Relaxed structures from a DFT study of the asymmetric 24.7° tilt grain boundary about [110], (-6 6 5)/(-7 7 1) in CsCl-type NiAl

They can include metastable forms and reference structures, such as a clean host or a free molecule. Learned potentials proposed many of the starting structures, and made any amorphous part.

A form of the boundary (174 Al and 174 Ni atoms), relaxed in r2SCAN:
348
Lattice="4.05 0 -0.0025 2.025 20.0461 0.0082 -1.9728 4.7962 51.1014" pbc="T T T"
Ni 3.037 10.023 0
Al 5.062 18.286 0.122
Ni 1.012 6.52 0.307
Al 3.038 14.768 0.411
Ni 3.038 3.014 0.608
Al 5.062 11.262 0.72
Ni 3.037 19.533 0.866
Al 3.037 7.759 1.031
Ni 5.063 16.016 1.135
Al 1.012 4.248 1.33
Ni 3.037 12.5 1.441
Al 3.037 0.736 1.601
Ni 1.012 9.005 1.753
Al 3.037 17.26 1.857
Ni 3.037 5.487 2.052
Al 5.062 13.742 2.151
Ni 1.012 1.984 2.355
Al 3.037 10.236 2.475
Ni 5.062 18.505 2.589
Al 1.012 6.73 2.768
Ni 3.037 14.989 2.867
Al 3.037 3.217 3.08
Ni 1.012 11.479 3.195
Al 3.037 19.75 3.326
Ni 3.037 7.964 3.503
Al 5.062 16.229 3.592
Ni 1.013 4.455 3.799
Al 3.037 12.717 3.917
Ni 3.037 0.943 4.076
Al 1.012 9.212 4.223
Ni 3.037 17.473 4.318
Al 3.038 5.696 4.515
Ni 5.062 13.951 4.596
Al 1.012 2.195 4.832
Ni 3.037 10.453 4.95
Al 5.062 18.713 5.054
Ni 1.013 6.931 5.223
Al 3.037 15.193 5.328
Ni 3.038 3.443 5.556
Al 1.012 11.697 5.668
Ni 3.038 19.954 5.783
Al 3.037 8.193 5.961
Ni 5.062 16.434 6.045
Al 1.012 4.669 6.283
Ni 3.037 12.926 6.415
Al 3.037 1.177 6.538
Ni 1.012 9.451 6.699
Al 3.037 17.679 6.782
Ni 3.037 5.916 6.969
Al 5.062 14.167 7.032
Ni 1.012 2.434 7.34
Al 3.037 10.685 7.446
Ni 5.062 18.938 7.505
Al 1.012 7.159 7.646
Ni 3.037 15.384 7.797
Al 3.037 3.645 8.078
Ni 1.012 11.951 8.123
Al 3.037 20.165 8.235
Ni 3.037 8.426 8.426
Al 5.062 16.687 8.461
Ni 1.012 4.878 8.772
Ni 3.037 1.336 8.993
Al 3.037 13.093 8.993
Al 1.012 9.695 9.196
Ni 3.037 17.895 9.26
Al 3.037 6.098 9.443
Ni 1.012 14.475 9.379
Al 1.012 2.653 9.822
Ni 1.012 7.294 9.975
Ni 3.037 10.819 9.975
Al 5.062 19.089 10.048
Al 3.037 15.56 10.231
Ni 1.012 12.32 10.559
Ni 3.038 20.31 10.632
Ni 3.038 3.937 10.735
Al 3.038 8.607 10.882
Ni 5.062 16.732 10.864
Al 1.013 5.261 11.327
Al 3.038 1.554 11.363
Al 3.037 18.1 11.746
Al 3.037 12.472 11.836
Ni 3.038 6.44 11.88
Al 1.012 10.394 11.891
Al 1.012 14.376 11.94
Ni 1.013 8.052 12.18
Ni 1.012 3.024 12.264
Ni 3.037 15.612 12.63
Ni 5.063 19.396 12.822
Al 3.037 20.78 12.995
Al 5.062 16.96 13.138
Al 3.037 4.54 13.364
Ni 1.012 12.32 13.421
Ni 3.036 2.131 13.575
Ni 1.013 6.219 13.661
Al 3.038 8.006 13.715
Ni 1.012 9.505 14.123
Al 3.037 10.888 14.179
Al 3.037 13.619 14.344
Ni 1.012 14.976 14.477
Al 3.037 16.391 14.899
Al 3.037 19.126 15.012
Al 1.012 2.068 15.231
Ni 5.061 17.845 15.217
Ni 5.062 20.493 15.247
Ni 3.038 6.193 15.488
Ni 3.037 3.459 15.6
Al 1.012 4.807 15.554
Al 1.012 7.663 15.741
Ni 3.037 9.156 15.936
Al 1.013 10.592 16.171
Al 1.013 13.329 16.327
Ni 3.038 11.973 16.431
Ni 3.037 14.673 16.629
Al 1.013 16.107 16.814
Ni 3.037 17.606 16.985
Al 5.063 19.064 17.198
Ni 3.037 20.462 17.169
Al 3.038 1.796 17.326
Ni 1.013 3.238 17.449
Al 3.038 4.697 17.605
Ni 1.013 6.09 17.712
Al 3.038 7.476 17.782
Ni 1.013 8.87 17.957
Al 3.039 10.28 18.174
Ni 1.014 11.749 18.311
Al 3.04 13.148 18.529
Ni 1.015 14.523 18.643
Al 3.04 15.956 18.798
Ni 1.015 17.38 18.941
Al 3.04 18.837 19.111
Ni 5.065 20.278 19.27
Al 3.04 21.671 19.349
Ni 3.04 3.048 19.462
Al 1.016 4.461 19.607
Ni 3.041 5.885 19.752
Al 1.016 7.286 19.875
Ni 3.042 8.671 20.036
Al 1.017 10.089 20.174
Ni 3.042 11.497 20.328
Al 1.017 12.922 20.518
Ni 3.042 14.352 20.671
Al 1.018 15.764 20.806
Ni 3.043 17.189 20.957
Al 1.018 18.615 21.096
Ni 3.043 20.049 21.252
Al 5.068 21.479 21.386
Ni 1.019 2.843 21.508
Al 3.044 4.25 21.635
Ni 1.019 5.664 21.769
Al 3.044 7.074 21.924
Ni 1.019 8.482 22.069
Al 3.044 9.894 22.211
Ni 1.019 11.301 22.37
Al 3.044 12.721 22.519
Ni 1.019 14.145 22.676
Al 3.045 15.567 22.825
Ni 1.02 16.989 22.965
Al 3.045 18.411 23.107
Ni 1.02 19.834 23.246
Al 3.046 21.259 23.392
Ni 3.046 2.632 23.539
Al 1.021 4.044 23.668
Ni 3.046 5.453 23.799
Al 1.021 6.863 23.951
Ni 3.046 8.277 24.092
Al 1.021 9.692 24.242
Ni 3.046 11.108 24.395
Al 1.022 12.529 24.536
Ni 3.047 13.949 24.693
Al 1.022 15.372 24.836
Ni 3.047 16.792 24.977
Al 1.022 18.208 25.128
Ni 3.047 19.623 25.257
Al 1.023 21.036 25.407
Ni 1.023 2.41 25.549
Al 3.048 3.83 25.691
Ni 1.024 5.243 25.841
Al 3.049 6.658 25.97
Ni 1.024 8.074 26.121
Al 3.049 9.494 26.262
Ni 1.024 10.917 26.405
Al 3.049 12.337 26.562
Ni 1.025 13.758 26.703
Al 3.05 15.174 26.856
Ni 1.025 16.589 27.006
Al 3.05 18.003 27.147
Ni 1.025 19.413 27.299
Al 3.05 20.822 27.43
Ni 1.025 22.234 27.559
Al 1.026 3.607 27.706
Ni 3.051 5.032 27.852
Al 1.026 6.455 27.991
Ni 3.051 7.877 28.133
Al 1.026 9.299 28.273
Ni 3.052 10.721 28.422
Al 1.027 12.146 28.579
Ni 3.052 13.566 28.728
Al 1.027 14.972 28.887
Ni 3.052 16.384 29.029
Al 1.027 17.793 29.174
Ni 3.053 19.203 29.329
Al 1.028 20.616 29.463
Ni 3.052 22.024 29.59
Al -0.997 3.388 29.712
Ni 1.028 4.817 29.846
Al 3.053 6.251 30.002
Ni 1.028 7.678 30.141
Al 3.053 9.102 30.292
Ni 1.029 10.514 30.426
Al 3.054 11.944 30.58
Ni 1.029 13.369 30.77
Al 3.055 14.777 30.924
Ni 1.029 16.195 31.062
Al 3.055 17.58 31.223
Ni 1.03 18.981 31.345
Al 3.055 20.405 31.491
Ni 1.031 21.818 31.636
Al 1.031 3.195 31.749
Ni -0.994 4.589 31.827
Al 1.031 6.029 31.987
Ni 3.057 7.487 32.156
Al 1.031 8.91 32.3
Ni 3.057 10.343 32.455
Al 1.031 11.719 32.569
Ni 3.057 13.117 32.787
Al 1.032 14.586 32.924
Ni 3.058 15.996 33.141
Al 1.033 17.391 33.316
Ni 3.058 18.776 33.386
Al 1.033 20.169 33.493
Ni 3.058 21.628 33.649
Al 1.033 23.07 33.772
Ni 1.034 4.404 33.929
Al -0.992 5.802 33.9
Ni 1.034 7.26 34.113
Al 3.059 8.759 34.284
Ni 1.034 10.193 34.469
Ni 1.033 12.893 34.667
Al 3.059 11.537 34.771
Al 3.058 14.274 34.927
Ni 1.034 15.71 35.162
Al 3.059 17.203 35.357
Al 3.059 20.06 35.544
Ni 1.034 21.408 35.498
Ni 1.033 18.673 35.61
Ni -0.991 4.373 35.851
Ni -0.99 7.021 35.881
Al 3.059 22.798 35.867
Al 1.035 5.74 36.086
Al 1.034 8.475 36.199
Ni 3.06 9.891 36.621
Al 1.034 11.247 36.754
Al 1.034 13.979 36.919
Ni 3.059 15.361 36.975
Al 1.033 16.86 37.383
Ni 3.059 18.647 37.437
Ni 1.035 22.736 37.523
Ni 3.059 12.546 37.677
Al 1.034 20.327 37.734
Al -0.991 7.906 37.96
Al 1.034 4.086 38.103
Ni -0.992 5.47 38.276
Ni 1.035 9.254 38.468
Ni 3.059 21.842 38.834
Ni 3.058 16.815 38.918
Al 3.06 10.49 39.158
Al 3.06 14.472 39.207
Ni 1.034 18.426 39.218
Al 1.034 12.394 39.262
Al 1.034 6.767 39.352
Al 1.034 23.312 39.735
Al 3.059 19.605 39.771
Ni -0.991 8.135 40.234
Al 1.033 16.259 40.216
Ni 1.033 20.929 40.363
Ni 1.034 4.557 40.466
Ni 3.059 12.546 40.539
Al 1.034 9.306 40.867
Al -0.991 5.777 41.05
Ni 1.034 14.047 41.123
Ni 3.059 17.572 41.123
Al 3.059 22.213 41.276
Ni 3.059 10.391 41.719
Al 1.034 18.768 41.655
Ni 1.034 6.971 41.838
Al 3.059 15.172 41.902
Al 1.034 11.773 42.105
Ni 1.034 23.53 42.105
Ni 3.059 19.988 42.326
Al -0.991 8.179 42.637
Ni 1.034 16.44 42.672
Al 1.034 4.701 42.863
Ni 3.059 12.915 42.975
Al 1.034 21.221 43.02
Ni 1.034 9.482 43.301
Al 3.059 17.707 43.452
Ni -0.991 5.928 43.593
Al 1.034 14.181 43.652
Ni 3.059 22.432 43.758
Al -0.991 10.699 44.066
Ni 1.034 18.951 44.129
Al 1.034 7.187 44.316
Ni 3.059 15.416 44.399
Al 1.034 23.689 44.56
Ni 1.034 11.94 44.683
Al 3.059 20.198 44.815
Ni -0.991 8.432 45.053
Al 1.034 16.673 45.137
Ni 1.034 4.912 45.315
Al 3.059 13.169 45.43
Ni 1.033 21.423 45.542
Al 1.034 9.673 45.77
Ni 3.059 17.935 45.875
Al -0.991 6.153 46.044
Ni 1.034 14.413 46.148
Al 3.059 22.671 46.266
Ni -0.991 10.915 46.502
Al 1.034 19.17 46.583
Ni 1.034 7.393 46.78
Al 3.059 15.654 46.875
Ni 1.034 23.923 47.021
Al 1.034 12.15 47.18
Ni 3.059 20.411 47.299
Al -0.991 8.637 47.506
Ni 1.034 16.903 47.595
Al 1.034 5.117 47.772
Ni 3.059 13.387 47.903
Al 1.034 21.649 48.018
Ni 1.034 9.878 48.231
Al 3.059 18.137 48.33
Ni -0.991 6.361 48.509
Al 1.034 14.63 48.623
Ni 3.059 22.882 48.742
Al -0.991 11.124 48.947
Ni 1.034 19.379 49.046
Al 1.034 7.606 49.241
Ni 3.059 15.861 49.345
Al 1.034 24.13 49.497
Ni 1.034 12.366 49.657
Al 3.059 20.618 49.768
Ni -0.992 8.85 49.963
Al 1.034 17.107 50.067
Ni 1.034 5.334 50.232
Al -0.991 13.604 50.378
Ni 1.033 21.852 50.49
Al 1.033 10.098 50.687
Ni 3.059 18.346 50.791
Al -0.991 6.58 50.976

A form of the boundary (174 Al and 174 Ni atoms), relaxed in r2SCAN:
348
Lattice="4.05 0 0.0002 2.025 20.0461 0.0085 -2.0053 4.6712 51.1083" pbc="T T T"
Ni 3.038 10.023 0
Al 5.063 18.285 0.122
Ni 1.012 6.522 0.306
Al 3.038 14.766 0.413
Ni 3.038 3.016 0.607
Al 5.062 11.262 0.722
Ni 3.038 19.533 0.864
Al 3.037 7.761 1.03
Ni 5.063 16.014 1.134
Al 1.012 4.25 1.33
Ni 3.037 12.501 1.444
Al 3.037 0.737 1.6
Ni 1.012 9.006 1.754
Al 3.037 17.258 1.855
Ni 3.037 5.491 2.05
Al 5.062 13.742 2.156
Ni 1.012 1.985 2.351
Al 3.037 10.238 2.478
Ni 5.062 18.503 2.583
Al 1.012 6.732 2.768
Ni 3.037 14.988 2.87
Al 3.037 3.218 3.077
Ni 1.012 11.48 3.202
Al 3.037 19.748 3.322
Ni 3.037 7.966 3.504
Al 5.062 16.226 3.593
Ni 1.012 4.456 3.797
Al 3.037 12.717 3.924
Ni 3.037 0.941 4.072
Al 1.012 9.215 4.226
Ni 3.037 17.467 4.311
Al 3.037 5.699 4.513
Ni 5.062 13.952 4.607
Al 1.012 2.195 4.824
Ni 3.037 10.456 4.956
Al 5.062 18.709 5.044
Ni 1.013 6.934 5.226
Al 3.037 15.191 5.333
Ni 3.037 3.443 5.553
Al 1.012 11.699 5.679
Ni 3.037 19.951 5.776
Al 3.037 8.197 5.964
Ni 5.062 16.43 6.048
Al 1.012 4.675 6.276
Ni 3.036 12.929 6.426
Al 3.037 1.177 6.528
Ni 1.012 9.453 6.705
Al 3.037 17.674 6.771
Ni 3.037 5.921 6.968
Al 5.061 14.167 7.05
Ni 1.012 2.444 7.328
Al 3.037 10.686 7.456
Ni 5.062 18.934 7.487
Al 1.012 7.162 7.651
Ni 3.037 15.385 7.806
Al 3.037 3.654 8.069
Ni 1.012 11.952 8.138
Al 3.037 20.173 8.221
Ni 3.037 8.423 8.436
Al 5.062 16.684 8.472
Ni 1.012 4.882 8.76
Ni 3.036 1.36 8.973
Al 3.037 13.094 9.012
Al 1.012 9.688 9.204
Ni 3.037 17.891 9.23
Al 3.036 6.092 9.444
Ni 1.012 14.48 9.404
Al 1.011 2.662 9.819
Ni 1.011 7.281 9.985
Ni 3.037 10.809 9.986
Al 5.062 19.096 9.989
Al 3.036 15.57 10.244
Ni 1.012 12.323 10.577
Ni 3.037 20.319 10.616
Ni 3.038 3.93 10.733
Al 3.037 8.593 10.894
Ni 5.061 16.735 10.903
Al 1.012 5.226 11.327
Al 3.037 1.584 11.355
Al 3.036 18.088 11.7
Al 3.037 12.444 11.848
Ni 3.037 6.415 11.882
Al 1.011 10.382 11.898
Al 1.011 14.391 11.967
Ni 1.013 8.031 12.19
Ni 1.012 2.974 12.306
Ni 5.062 19.412 12.544
Ni 3.036 15.649 12.654
Al 3.037 20.694 12.997
Al 5.062 17.043 13.194
Al 3.037 4.481 13.348
Ni 1.012 12.319 13.428
Ni 3.036 1.995 13.639
Ni 1.013 6.18 13.648
Al 3.038 7.987 13.712
Ni 1.012 9.491 14.126
Al 3.037 10.867 14.191
Ni 3.037 18.601 14.158
Al 3.037 13.601 14.35
Ni 1.012 14.96 14.473
Al 5.062 20.081 14.94
Al 3.037 16.328 14.962
Al 1.012 2.127 15.154
Ni 5.062 17.728 15.343
Ni 3.038 6.188 15.486
Ni 3.037 3.483 15.581
Al 1.013 4.815 15.571
Al 1.013 7.638 15.739
Ni 3.038 9.108 15.938
Al 1.013 10.545 16.187
Al 1.013 13.277 16.323
Ni 3.038 11.929 16.446
Ni 3.038 14.613 16.666
Al 1.013 16.018 16.882
Ni 3.038 20.333 16.929
Ni 3.038 17.576 17
Al 3.038 1.71 17.266
Al 5.064 18.969 17.291
Ni 1.013 3.149 17.398
Al 3.039 4.646 17.603
Ni 1.013 6.054 17.73
Al 3.038 7.431 17.786
Ni 1.014 8.826 17.972
Al 3.039 10.23 18.185
Ni 1.014 11.692 18.325
Al 3.04 13.085 18.553
Ni 1.014 14.448 18.681
Al 3.04 15.9 18.817
Ni 1.014 17.31 18.998
Al 3.04 18.785 19.117
Ni 5.065 20.225 19.308
Al 3.04 21.585 19.279
Ni 3.04 2.953 19.419
Al 1.015 4.381 19.582
Ni 3.04 5.818 19.743
Al 1.016 7.225 19.883
Ni 3.041 8.615 20.044
Al 1.016 10.029 20.186
Ni 3.041 11.432 20.348
Al 1.017 12.854 20.541
Ni 3.042 14.284 20.692
Al 1.017 15.696 20.834
Ni 3.042 17.13 20.969
Al 1.017 18.561 21.117
Ni 3.042 20.006 21.24
Al 5.068 21.428 21.385
Ni 1.018 2.776 21.488
Al 3.043 4.176 21.612
Ni 1.019 5.586 21.757
Al 3.044 7.001 21.92
Ni 1.019 8.413 22.074
Al 3.044 9.825 22.221
Ni 1.019 11.233 22.386
Al 3.044 12.657 22.536
Ni 1.019 14.083 22.694
Al 3.044 15.511 22.841
Ni 1.019 16.936 22.979
Al 3.045 18.362 23.114
Ni 1.02 19.784 23.247
Al 3.046 21.202 23.391
Ni 3.046 2.572 23.538
Al 1.021 3.973 23.659
Ni 3.046 5.376 23.788
Al 1.022 6.786 23.947
Ni 3.047 8.199 24.09
Al 1.022 9.619 24.248
Ni 3.047 11.039 24.4
Al 1.022 12.465 24.546
Ni 3.047 13.891 24.703
Al 1.022 15.319 24.847
Ni 3.047 16.744 24.989
Al 1.023 18.158 25.139
Ni 3.048 19.572 25.268
Al 1.023 20.978 25.413
Ni 1.024 2.346 25.553
Al 3.049 3.761 25.693
Ni 1.024 5.167 25.839
Al 3.049 6.581 25.968
Ni 1.025 7.994 26.117
Al 3.05 9.42 26.259
Ni 1.025 10.847 26.404
Al 3.05 12.273 26.56
Ni 1.025 13.699 26.706
Al 3.05 15.12 26.858
Ni 1.025 16.539 27.016
Al 3.051 17.952 27.16
Ni 1.026 19.363 27.318
Al 3.051 20.765 27.448
Ni 1.026 22.166 27.569
Al 1.027 3.537 27.716
Ni 3.052 4.954 27.859
Al 1.027 6.377 27.993
Ni 3.053 7.802 28.127
Al 1.028 9.227 28.266
Ni 3.053 10.656 28.412
Al 1.028 12.082 28.57
Ni 3.053 13.506 28.721
Al 1.028 14.914 28.885
Ni 3.053 16.325 29.033
Al 1.028 17.737 29.186
Ni 3.054 19.153 29.35
Al 1.029 20.562 29.494
Ni 3.054 21.963 29.618
Al -0.996 3.31 29.722
Ni 1.03 4.733 29.867
Al 3.055 6.178 29.989
Ni 1.03 7.609 30.138
Al 3.055 9.043 30.272
Ni 1.03 10.454 30.414
Al 3.055 11.885 30.565
Ni 1.031 13.307 30.759
Al 3.056 14.71 30.92
Ni 1.031 16.124 31.063
Al 3.056 17.514 31.224
Ni 1.032 18.921 31.363
Al 3.057 20.358 31.524
Ni 1.032 21.786 31.688
Al 1.032 3.153 31.827
Ni -0.993 4.513 31.799
Al 1.033 5.953 31.989
Ni 3.058 7.428 32.108
Al 1.033 8.838 32.29
Ni 3.058 10.291 32.425
Al 1.033 11.654 32.553
Ni 3.058 13.047 32.781
Al 1.033 14.509 32.922
Ni 3.059 15.912 33.134
Al 1.034 17.308 33.32
Ni 3.059 18.685 33.377
Al 1.034 20.093 33.503
Ni 3.059 21.589 33.709
Al -0.992 5.77 33.816
Al 1.034 23.028 33.841
Ni 1.034 7.163 34.106
Ni 1.034 4.406 34.177
Al 3.059 8.721 34.225
Ni 1.034 10.126 34.441
Ni 1.034 12.81 34.66
Al 3.059 11.462 34.784
Al 3.059 14.194 34.92
Ni 1.035 15.631 35.169
Al 3.06 17.101 35.367
Al 3.06 19.924 35.535
Ni 1.035 21.256 35.526
Ni 1.034 18.551 35.621
Ni -0.989 7.011 35.764
Al 3.06 22.611 35.952
Al 1.035 8.411 36.145
Al -0.989 4.658 36.167
Ni 3.061 9.779 36.633
Al 1.035 11.137 36.757
Ni 1.036 6.137 36.949
Al 1.035 13.872 36.916
Ni 3.06 15.248 36.98
Al 1.034 16.752 37.394
Ni 3.06 18.559 37.458
Ni 1.036 22.744 37.468
Ni 3.06 12.42 37.678
Al 1.035 20.258 37.759
Al -0.99 7.695 37.912
Al 1.035 4.045 38.109
Ni 1.036 9.089 38.452
Ni -0.99 5.327 38.563
Ni 3.06 21.765 38.8
Ni 3.059 16.707 38.916
Al 3.061 10.348 39.14
Al 3.061 14.357 39.208
Ni 1.035 18.324 39.224
Al 1.035 12.294 39.259
Al 1.036 6.651 39.406
Al 3.06 19.513 39.78
Al 1.035 23.155 39.752
Ni -0.989 8.004 40.204
Al 1.035 16.145 40.213
Ni 1.034 20.808 40.373
Ni 1.035 4.42 40.491
Ni 3.06 12.416 40.53
Al 1.036 9.169 40.862
Al -0.99 5.642 41.117
Ni 1.036 13.93 41.121
Ni 3.061 17.458 41.121
Al 3.061 22.077 41.287
Ni 3.06 10.258 41.702
Al 1.036 18.646 41.662
Ni 1.035 6.848 41.876
Al 3.061 15.05 41.902
Al 1.035 11.645 42.095
Ni 1.036 23.379 42.133
Ni 3.061 19.856 42.347
Al -0.99 8.055 42.635
Ni 1.035 16.316 42.67
Al 1.035 4.566 42.885
Ni 3.06 12.787 42.968
Al 1.036 21.085 43.038
Ni 1.035 9.354 43.301
Al 3.06 17.577 43.456
Ni -0.99 5.804 43.619
Al 1.036 14.053 43.651
Ni 3.061 22.295 43.779
Al -0.989 10.571 44.057
Ni 1.035 18.817 44.139
Al 1.035 7.064 44.336
Ni 3.06 15.286 44.401
Al 1.035 23.562 44.579
Ni 1.036 11.809 44.68
Al 3.06 20.064 44.83
Ni -0.99 8.309 45.058
Al 1.036 16.542 45.142
Ni 1.035 4.788 45.33
Al 3.061 13.04 45.428
Ni 1.035 21.296 45.553
Al 1.036 9.548 45.774
Ni 3.06 17.804 45.881
Al -0.989 6.03 46.063
Ni 1.035 14.283 46.15
Al 3.06 22.544 46.282
Ni -0.989 10.787 46.5
Al 1.035 19.04 46.593
Ni 1.036 7.272 46.795
Al 3.06 15.524 46.88
Ni 1.035 23.797 47.035
Al 1.035 12.021 47.182
Ni 3.06 20.283 47.31
Al -0.99 8.513 47.513
Ni 1.035 16.772 47.603
Al 1.035 4.991 47.785
Ni 3.06 13.258 47.904
Al 1.035 21.52 48.029
Ni 1.035 9.751 48.237
Al 3.06 18.007 48.338
Ni -0.99 6.235 48.523
Al 1.035 14.501 48.628
Ni 3.06 22.753 48.756
Al -0.99 10.997 48.95
Ni 1.036 19.248 49.057
Al 1.035 7.481 49.251
Ni 3.061 15.732 49.353
Al 1.035 24.002 49.506
Ni 1.035 12.238 49.662
Al 3.06 20.488 49.777
Ni -0.991 8.724 49.973
Al 1.035 16.977 50.077
Ni 1.035 5.206 50.243
Al -0.99 13.477 50.384
Ni 1.034 21.722 50.5
Al 1.034 9.973 50.693
Ni 3.06 18.217 50.801
Al -0.99 6.454 50.984
